Relaxed crystal structures

HfGeTe (P4/nmm), relaxed in r2SCAN+D4:
{"group": "P4/nmm", "origin": 2, "cell": {"a": 3.865, "c": 8.529}, "sites": [["Ge", "2a", 0.75, 0.25, 0], ["Hf", "2c", 0.25, 0.25, 0.2454], ["Te", "2c", 0.25, 0.25, 0.6227]]}

Y2GeTe7 (Cmmm), relaxed in r2SCAN+D4:
{"group": "Cmmm", "cell": {"a": 4.267, "b": 32.416, "c": 4.313}, "sites": [["Ge", "2a", 0, 0, 0], ["Te", "2c", 0.5, 0, 0.5], ["Te", "4i", 0, 0.088, 0], ["Y", "4j", 0, 0.3848, 0.5], ["Te", "4i", 0, 0.3085, 0], ["Te", "4j", 0, 0.1916, 0.5]]}

Y2GeTe7 (Cmm2), relaxed in r2SCAN+D4:
{"group": "Cmm2", "cell": {"a": 4.272, "b": 32.348, "c": 4.336}, "sites": [["Y", "4e", 0, 0.3848, 0], ["Ge", "2a", 0, 0, 0.4315], ["Te", "2b", 0, 0.5, 0.0115], ["Te", "4e", 0, 0.0878, 0.4987], ["Te", "4e", 0, 0.1915, 0.9963], ["Te", "4e", 0, 0.3085, 0.4966]]}

Ac2GeTe7 (Cmm2), relaxed in r2SCAN+D4:
{"group": "Cmm2", "cell": {"a": 4.398, "b": 33.412, "c": 4.554}, "sites": [["Ac", "4e", 0, 0.3859, 0], ["Ge", "2a", 0, 0, 0.4029], ["Te", "2b", 0, 0.5, 0.0117], ["Te", "4e", 0, 0.086, 0.4989], ["Te", "4e", 0, 0.1945, 0.9973], ["Te", "4e", 0, 0.306, 0.4978]]}

Ac2GeTe7 (Cmm2), relaxed in vdW-DF3-opt2:
{"group": "Cmm2", "cell": {"a": 4.408, "b": 32.913, "c": 4.546}, "sites": [["Ac", "4e", 0, 0.3859, 0], ["Ge", "2a", 0, 0, 0.3966], ["Te", "2b", 0, 0.5, -0.0031], ["Te", "4e", 0, 0.0865, 0.4995], ["Te", "4e", 0, 0.1952, 0.9978], ["Te", "4e", 0, 0.3055, 0.4981]]}

AcGeTe6 (Cm), relaxed in r2SCAN+D4:
{"group": "Cm", "cell": {"a": 27.266, "b": 4.325, "c": 4.464, "beta": 82.63}, "sites": [["Ac", "2a", 0.5, 0, 0], ["Ge", "2a", 0.1462, 0, 0.2587], ["Te", "2a", 0.0411, 0, 0.4671], ["Te", "2a", 0.6308, 0, -0.1209], ["Te", "2a", 0.9003, 0, 0.0767], ["Te", "2a", 0.401, 0, 0.5764], ["Te", "2a", 0.2589, 0, 0.1899], ["Te", "2a", 0.7636, 0, 0.6874]]}
